Relaxed surfaces of BaMgSi (P4/nmm)

Miller indices refer to the conventional cell with roughly a = 4.6 Å, c = 7.9 Å. A slab's termination, or an adsorbate's site, needn't be the most stable one. Unless it was free, the lattice is the bulk crystal's, which may come from another functional.

A (001) slab (4 Ba, 4 Mg and 4 Si atoms), relaxed in r2SCAN:
12
Lattice="4.6509 0 0 0 4.6509 0 0 0 28.9922" pbc="T T F"
Ba 3.488 3.488 7.913
Si 1.163 1.163 8.992
Mg 3.488 1.163 10.57
Mg 1.163 3.488 10.57
Si 3.488 3.488 12.155
Ba 1.163 1.163 13.235
Ba 3.488 3.488 15.757
Si 1.163 1.163 16.837
Mg 3.488 1.163 18.422
Mg 1.163 3.488 18.422
Si 3.488 3.488 20
Ba 1.163 1.163 21.079
